Relaxed surfaces of NaSrVNbO6 (P21)

Miller indices refer to the conventional cell with roughly a = 5.5 Å, b = 8.0 Å, c = 5.5 Å, beta = 90.1°. A slab's termination, or an adsorbate's site, needn't be the most stable one. Unless it was free, the lattice is the bulk crystal's, which may come from another functional.

A (021) slab (16 Na, 16 Nb, 96 O, 16 Sr and 16 V atoms), relaxed in r2SCAN with the first 58 atoms held:
160
Lattice="10.9848 0 0 0.109 13.5121 0 0 0 28.2364" pbc="T T F"
O 1.387 9.995 12.275
O 6.88 9.995 12.275
O 3.998 3.532 12.374
O 9.49 3.532 12.374
O 4.059 10.33 12.404
O 9.551 10.33 12.404
O 1.319 3.567 12.73
O 6.811 3.567 12.73
V 2.707 2.228 13.019
V 8.199 2.228 13.019
V 2.84 8.95 13.044
V 8.332 8.95 13.044
O 5.336 5.905 13.119
O 10.829 5.905 13.119
Sr 2.86 12.491 13.134
Sr 8.352 12.491 13.134
Sr 2.742 5.643 13.202
Sr 8.234 5.643 13.202
O 0.265 12.333 13.359
O 5.758 12.333 13.359
O 4.16 1.18 13.784
O 9.652 1.18 13.784
O 1.488 1.202 14.143
O 6.981 1.202 14.143
O 1.549 7.942 14.094
O 7.041 7.942 14.094
O 4.228 8.271 14.234
O 9.721 8.271 14.234
Na 5.564 10.185 14.625
Na 11.057 10.185 14.625
Na 5.475 3.363 14.673
Na 10.968 3.363 14.673
Nb 5.467 0.107 14.784
Nb 10.959 0.107 14.784
Nb 5.518 6.876 14.774
Nb 11.011 6.876 14.774
O 2.556 10.467 14.821
O 8.048 10.467 14.821
O 2.991 3.465 15.001
O 8.484 3.465 15.001
O 1.333 5.6 15.497
O 6.825 5.6 15.497
O 4.004 5.935 15.626
O 9.497 5.935 15.626
O 4.052 12.649 15.595
O 9.545 12.649 15.595
O 1.373 12.684 15.951
O 6.866 12.684 15.951
V 2.761 11.345 16.24
V 8.254 11.345 16.24
O 5.282 1.51 16.341
O 10.774 1.51 16.341
V 2.785 4.555 16.266
V 8.278 4.555 16.266
Sr 2.687 1.248 16.423
Sr 8.18 1.248 16.423
Sr 2.805 8.096 16.356
Sr 8.297 8.096 16.356
O 0.381 9.737 7.12
O 5.874 9.737 7.12
O 0.099 3.05 7.33
O 5.592 3.05 7.33
Na 0.114 11.973 8.035
Na 5.607 11.973 8.035
Na 0.104 5.208 8.197
Na 5.596 5.208 8.197
O 2.455 5.481 8.501
O 7.947 5.481 8.501
Nb 5.508 8.852 8.605
Nb 11 8.853 8.605
Nb 5.431 1.903 8.668
Nb 10.923 1.903 8.668
O 3.251 12.09 8.655
O 8.743 12.091 8.655
O 1.118 0.471 8.778
O 6.611 0.471 8.778
O 3.939 7.869 8.758
O 9.431 7.869 8.758
O 3.665 1.365 8.952
O 9.157 1.365 8.952
O 1.394 7.915 9.429
O 6.887 7.915 9.429
V 2.787 6.55 9.728
V 8.279 6.55 9.728
V 2.844 13.272 9.739
V 8.336 13.273 9.74
O 5.331 10.26 9.867
O 10.823 10.26 9.867
Sr 2.78 3.425 10.106
Sr 8.273 3.425 10.106
O 0.221 3.053 10.167
O 5.714 3.053 10.167
Sr 2.775 10.022 10.154
Sr 8.268 10.022 10.154
O 4.297 5.509 10.445
O 9.789 5.509 10.445
O 1.657 12.232 10.844
O 7.149 12.232 10.844
O 1.568 5.545 10.942
O 7.06 5.545 10.942
O 4.356 12.72 10.982
O 9.849 12.72 10.982
O 2.462 1.333 11.522
O 7.954 1.333 11.522
Nb 5.554 11.359 11.639
Nb 11.046 11.359 11.639
Nb 5.527 4.582 11.656
Nb 11.02 4.582 11.656
O 3.08 7.86 11.657
O 8.572 7.86 11.657
Na 0.018 1.229 11.841
Na 5.511 1.229 11.841
Na 0.133 7.941 11.787
Na 5.626 7.941 11.787
O 0.208 7.899 16.612
O 5.7 7.899 16.612
O 4.255 10.249 16.943
O 9.748 10.249 16.943
O 1.547 3.425 17.35
O 7.04 3.425 17.35
O 1.634 10.218 17.426
O 7.127 10.218 17.426
O 4.169 3.857 17.497
O 9.662 3.857 17.497
Na 0.07 5.779 17.629
Na 5.562 5.779 17.629
Na 5.443 12.514 17.803
Na 10.935 12.514 17.803
Nb 5.478 2.604 18.117
Nb 10.97 2.604 18.117
O 2.43 6 18.07
O 7.922 6 18.07
Nb 5.522 9.377 18.066
Nb 11.015 9.377 18.066
O 3.073 12.508 18.152
O 8.566 12.508 18.152
O 1.09 0.887 18.736
O 6.582 0.887 18.736
O 3.945 8.184 18.88
O 9.437 8.184 18.88
O 3.75 1.531 19.012
O 9.242 1.531 19.011
V 2.6 0.227 19.29
V 8.092 0.227 19.29
V 2.639 7.123 19.355
V 8.131 7.123 19.355
O 1.295 8.212 19.395
O 6.788 8.212 19.395
O 5.295 10.583 19.45
O 10.787 10.583 19.449
O 0.274 3.459 19.714
O 5.766 3.459 19.714
Sr 2.735 3.912 19.653
Sr 8.227 3.912 19.653
Sr 2.78 10.563 19.724
Sr 8.273 10.563 19.724
O 2.889 6.188 20.692
O 8.381 6.188 20.692
O 2.645 12.933 20.724
O 8.138 12.933 20.724

A (021) slab (16 Na, 16 Nb, 96 O, 16 Sr and 16 V atoms, net moment 0.9 μB), relaxed in r2SCAN with the first 64 atoms held:
160
Lattice="10.9848 0 0 0.109 13.5121 0 0 0 27.9756" pbc="T T F"
Na 5.475 3.363 11.5
Na 10.968 3.363 11.5
Nb 5.467 0.107 11.611
Nb 10.959 0.107 11.611
Nb 5.518 6.876 11.601
Nb 11.011 6.876 11.601
O 2.556 10.467 11.648
O 8.048 10.467 11.648
O 2.991 3.465 11.828
O 8.484 3.465 11.828
O 1.333 5.6 12.324
O 6.825 5.6 12.324
O 4.052 12.649 12.422
O 9.545 12.649 12.422
O 4.004 5.935 12.453
O 9.497 5.935 12.453
O 1.373 12.684 12.779
O 6.866 12.684 12.779
V 2.785 4.555 13.093
V 8.278 4.555 13.093
V 2.761 11.345 13.068
V 8.254 11.345 13.068
O 5.282 1.51 13.168
O 10.774 1.51 13.168
Sr 2.805 8.096 13.183
Sr 8.297 8.096 13.183
Sr 2.687 1.248 13.251
Sr 8.18 1.248 13.251
O 0.211 7.938 13.408
O 5.703 7.938 13.408
O 4.214 10.297 13.833
O 9.707 10.297 13.833
O 1.494 3.547 14.143
O 6.987 3.547 14.143
O 1.543 10.319 14.191
O 7.035 10.319 14.191
O 4.174 3.876 14.282
O 9.666 3.876 14.282
Na 5.51 5.79 14.674
Na 11.002 5.79 14.674
Na 5.53 12.481 14.722
Na 11.022 12.481 14.722
Nb 5.464 2.481 14.823
Nb 10.956 2.481 14.823
Nb 5.521 9.224 14.832
Nb 11.014 9.224 14.832
O 2.501 6.072 14.87
O 7.994 6.072 14.87
O 3.046 12.582 15.05
O 8.538 12.582 15.05
O 1.278 1.205 15.545
O 6.77 1.205 15.545
O 3.998 8.254 15.644
O 9.49 8.254 15.644
O 3.95 1.54 15.674
O 9.442 1.54 15.674
O 1.319 8.289 16
O 6.811 8.289 16
V 2.731 0.16 16.314
V 8.223 0.16 16.314
V 2.707 6.95 16.289
V 8.199 6.95 16.289
O 5.336 10.627 16.389
O 10.829 10.627 16.389
O 0.295 4.564 6.906
O 5.752 4.609 6.935
Na 0.706 0.406 6.971
Na 6.092 0.434 7.103
O 1.382 11.736 7.437
O 4.54 12.133 7.572
O 7.237 12.124 7.842
O 9.969 12.855 7.951
O 2.373 1.128 8.408
O 7.779 1.36 8.441
Na 5.205 7.961 8.512
Nb 5.827 11.265 8.512
Nb 10.916 11.432 8.466
Nb 5.449 4.358 8.63
Nb 10.989 4.36 8.609
O 8.582 7.495 8.578
Na 10.977 8.07 8.605
O 2.868 7.701 8.674
O 6.726 9.547 8.775
O 9.525 10.106 8.91
O 3.893 3.457 9.068
O 9.396 3.556 9.106
O 1.345 9.838 9.291
O 4.022 10.074 9.315
O 1.362 3.51 9.549
Sr 2.902 12.322 9.537
O 6.834 3.612 9.625
V 8.283 8.776 9.563
V 2.676 2.05 9.725
O 5.291 5.949 9.74
O 10.938 5.951 9.746
V 8.17 2.176 9.779
V 2.745 8.974 9.759
Sr 8.395 12.606 9.939
Sr 8.249 5.635 10.184
Sr 2.723 5.673 10.179
O 0.288 12.216 10.233
O 5.801 12.167 10.245
O 4.157 1.104 10.553
O 9.64 1.166 10.603
O 7.039 7.844 10.844
O 9.759 8.179 10.92
O 1.476 1.178 10.967
O 6.97 1.178 10.98
O 1.583 7.874 10.987
O 4.218 8.165 11.04
Na 5.43 10.205 11.618
Na 11.065 10.18 11.551
Sr 2.744 3.684 16.31
Sr 8.236 3.684 16.31
Sr 2.754 10.421 16.335
Sr 8.247 10.422 16.335
O 0.152 3.481 16.667
O 5.644 3.481 16.665
O 4.194 5.844 17.002
O 9.687 5.845 17.001
O 1.575 5.774 17.428
O 7.067 5.772 17.428
O 1.615 12.569 17.354
O 7.107 12.568 17.353
O 4.218 12.99 17.501
O 9.71 12.99 17.501
Na 0.027 1.338 17.673
Na 5.519 1.338 17.673
Na 5.403 8.14 17.865
Na 10.896 8.14 17.865
O 2.383 1.601 18.093
O 7.876 1.6 18.093
Nb 5.471 4.956 18.082
Nb 10.963 4.957 18.082
Nb 5.562 11.728 18.176
Nb 11.054 11.727 18.176
O 2.976 8.003 18.366
O 8.468 8.002 18.367
O 1.098 10.095 18.777
O 6.59 10.095 18.777
O 3.888 3.785 18.92
O 9.38 3.785 18.919
O 3.838 10.796 19.122
O 9.33 10.795 19.12
V 2.711 9.464 19.256
V 8.203 9.463 19.256
V 2.587 2.709 19.379
V 8.08 2.709 19.378
O 1.249 3.801 19.441
O 6.741 3.8 19.441
O 5.285 6.144 19.506
O 10.777 6.144 19.506
Sr 2.74 5.966 19.643
Sr 8.232 5.966 19.643
O 0.345 12.725 19.7
O 5.839 12.725 19.699
Sr 2.819 13.058 19.656
Sr 8.313 13.058 19.656
O 2.85 1.798 20.728
O 8.343 1.798 20.727

A (010) slab (8 Na, 8 Nb, 48 O, 8 Sr and 8 V atoms), relaxed in r2SCAN with the first 32 atoms held:
80
Lattice="7.6983 0 0 0.0611 7.7755 0 0 0 31.3754" pbc="T T F"
O 0.038 1.845 13.68
V 1.983 1.957 13.683
O 3.918 5.733 13.68
V 5.862 5.844 13.683
O 2.085 0.03 13.933
Nb 5.782 1.949 13.852
O 5.965 3.918 13.933
Nb 1.964 5.836 13.852
O 1.788 3.873 13.982
O 5.668 7.761 13.982
O 3.848 2.056 14.241
O 7.728 5.944 14.241
Na 7.682 0.041 15.688
Na 3.863 3.929 15.688
Sr 3.831 0.063 15.849
Sr 7.711 3.951 15.849
O 6.062 1.93 15.937
O 2.244 5.818 15.937
O 1.659 1.878 16.012
O 5.539 5.766 16.012
V 1.897 1.931 17.676
O 3.842 2.043 17.674
V 5.777 5.819 17.676
O 7.722 5.931 17.674
Nb 5.796 1.939 17.846
Nb 1.977 5.827 17.846
O 1.794 3.858 17.927
O 5.674 7.745 17.927
O 2.092 0.015 17.976
O 5.972 3.903 17.976
O 0.031 1.832 18.235
O 3.911 5.72 18.235
O 5.787 5.909 7.949
O 1.967 5.997 7.93
O 1.679 1.795 7.994
O 6.067 1.827 7.95
Sr 7.707 3.873 8.028
Sr 3.88 7.767 8.052
Na 7.751 7.773 8.3
V 5.809 5.819 9.628
V 1.898 1.901 9.661
O 3.824 1.937 9.742
Nb 5.765 1.945 9.773
Nb 1.986 5.787 9.768
O 7.706 5.855 9.827
O 1.795 3.834 9.88
O 5.952 3.902 9.918
O 2.046 0.011 10.014
O 5.704 7.725 9.953
O 3.923 5.772 10.085
O 0.036 1.854 10.19
Na 3.897 3.862 11.634
Na 0.079 7.728 11.688
Sr 0.042 3.83 11.837
Sr 3.925 7.714 11.841
O 2.215 2.025 12.026
O 5.535 1.97 11.963
O 1.752 5.82 11.961
O 6.06 5.877 12.025
Na 3.88 3.818 19.551
Na 0.076 7.766 19.759
Sr 0.043 3.816 19.882
Sr 3.926 7.692 19.909
O 5.495 2.004 19.956
O 2.261 2.065 20.019
O 1.725 5.802 19.966
O 6.031 5.808 20.037
O 0.047 1.954 21.705
V 2.009 1.979 21.667
V 5.858 5.835 21.7
O 1.957 0.045 21.849
Nb 5.785 1.915 21.789
Nb 1.868 5.89 21.815
O 5.809 7.772 21.899
O 3.909 5.84 21.975
O 1.931 3.904 22.101
O 5.835 3.899 22.092
O 7.721 5.877 22.236
O 3.874 1.951 22.313
Na 3.89 3.958 23.234

A (120) slab (16 Na, 16 Nb, 96 O, 16 Sr and 16 V atoms, net moment 4 μB), relaxed in r2SCAN with the first 52 atoms held:
160
Lattice="10.8989 0 0 -0.1099 13.5815 0 0 0 28.3637" pbc="T T F"
O 5.272 5.592 12.029
O 10.722 5.592 12.029
O 1.235 7.922 12.389
O 6.684 7.922 12.389
O 3.994 1.16 12.741
O 9.444 1.16 12.741
O 3.955 7.917 12.705
O 9.404 7.917 12.705
O 1.285 1.472 12.834
O 6.734 1.472 12.834
V 0.048 0.011 13.207
V 5.498 0.011 13.207
Na 5.409 3.393 13.227
Na 10.858 3.393 13.227
Na -0.014 10.156 13.247
Na 5.435 10.156 13.247
O 2.926 3.675 13.329
O 8.375 3.675 13.329
V -0.048 6.738 13.253
V 5.401 6.738 13.253
O 2.469 10.166 13.547
O 7.918 10.166 13.547
O 4.105 12.405 14.067
O 9.554 12.405 14.067
O 1.455 5.94 14.204
O 6.905 5.94 14.204
O 1.385 12.707 14.16
O 6.834 12.707 14.16
O 4.165 5.933 14.528
O 9.614 5.933 14.528
Sr 2.695 1.278 14.964
Sr 8.144 1.278 14.964
Nb 2.733 4.649 14.981
Nb 8.182 4.649 14.981
Sr 2.755 8.018 15
Sr 8.204 8.018 15
O 0.122 8.339 14.969
O 5.572 8.339 14.969
Nb 2.662 11.437 14.983
Nb 8.111 11.437 14.983
O 5.327 1.15 15.259
O 10.777 1.15 15.259
O 1.29 3.48 15.619
O 6.739 3.48 15.619
O 4.01 3.475 15.935
O 9.459 3.475 15.935
O 3.939 10.3 15.971
O 9.389 10.3 15.971
O 1.23 10.611 16.064
O 6.679 10.611 16.064
V -0.006 9.15 16.437
V 5.443 9.15 16.437
O 2.271 7.684 7.251
O 8.135 7.686 7.346
O 3.054 0.788 7.385
O 7.817 0.756 7.466
Sr 2.161 10.04 8.255
O 0.429 3.154 8.436
Sr 8.452 10.044 8.442
O 6.564 11.541 8.389
Sr 3.128 3.041 8.499
Sr 7.909 2.983 8.55
O 3.972 11.529 8.532
O 5.569 3.495 8.637
Nb 2.436 6.727 8.75
O 5.197 9.097 8.735
Nb 8.182 6.669 8.8
O 10.778 10.176 8.831
Nb 3.322 13.326 8.771
Nb 7.233 13.286 8.815
O 9.272 5.124 8.902
O 5.35 0.196 9.071
O 3.794 5.503 9.135
O 1.586 12.481 9.273
O 0.919 5.846 9.38
O 8.922 12.442 9.394
O 6.577 6.071 9.541
V 5.33 10.525 9.483
V -0.009 4.125 9.682
Na 0.192 0.857 9.812
V 5.421 4.521 10.062
O 8.63 7.92 10.128
O 2.68 8.041 10.066
V -0.03 11.437 10.181
O 7.73 1.024 10.325
O 2.888 1.071 10.258
Na 5.258 7.737 10.515
Na -0.035 8.377 10.498
O 9.631 3.089 10.662
O 6.872 10.149 10.72
Na 5.461 1.56 10.754
O 4.112 3.421 10.944
O 1.431 3.517 10.858
O 6.972 3.616 10.943
O 1.388 10.368 11.046
O 4.109 10.244 11.064
O 9.523 10.351 11.258
O 0.027 12.731 11.615
Nb 2.687 2.334 11.801
Nb 8.19 2.311 11.787
Sr 2.572 5.677 11.813
Nb 2.673 9.174 11.827
Nb 8.124 9.161 11.82
O 5.545 12.784 11.766
Sr 8.077 5.736 11.893
Sr 2.654 12.484 11.86
Sr 8.213 12.502 11.86
Na 5.346 12.574 16.223
Na -0.099 12.556 16.278
Na 0.081 5.749 16.391
Na 5.537 5.724 16.385
V 0.033 2.316 16.459
V 5.485 2.292 16.486
O 2.897 12.744 16.56
O 8.297 12.751 16.584
O 2.519 5.703 16.736
O 7.969 5.7 16.725
O 9.66 7.853 17.221
O 7.017 1.45 17.311
O 1.574 1.474 17.258
O 4.218 7.906 17.29
O 1.467 8.261 17.312
O 6.906 8.279 17.37
O 4.308 1.436 17.797
O 9.796 1.453 17.777
Sr 2.769 3.619 18.141
Sr 8.216 3.624 18.129
Sr 2.619 10.457 18.137
Sr 8.094 10.47 18.137
O 5.628 3.823 18.175
O 0.197 3.852 18.196
Nb 2.756 0.42 18.329
Nb 2.707 7.167 18.305
Nb 8.228 7.167 18.302
Nb 8.322 0.416 18.352
O 10.7 10.232 18.419
O 5.308 10.247 18.696
O 1.195 12.567 18.777
O 6.658 12.623 19.004
O 9.278 5.646 19.242
O 3.857 5.679 19.241
O 1.145 6.247 19.318
O 6.628 6.186 19.294
O 9.295 12.496 19.298
O 3.817 12.519 19.371
V 5.431 4.948 19.475
V -0.025 4.977 19.489
V -0.093 11.616 19.453
V 5.314 11.738 19.486
Na 5.345 8.125 19.567
O 2.938 8.415 19.606
O 8.465 8.41 19.604
O 2.423 1.476 19.757
O 7.991 1.505 19.763
Na 5.682 1.881 19.857
Na 0.14 1.892 20.028
Na -0.03 8.499 20.017
O 5.539 4.053 20.831
O 0.092 4.101 20.856
O 0.236 11.026 20.926
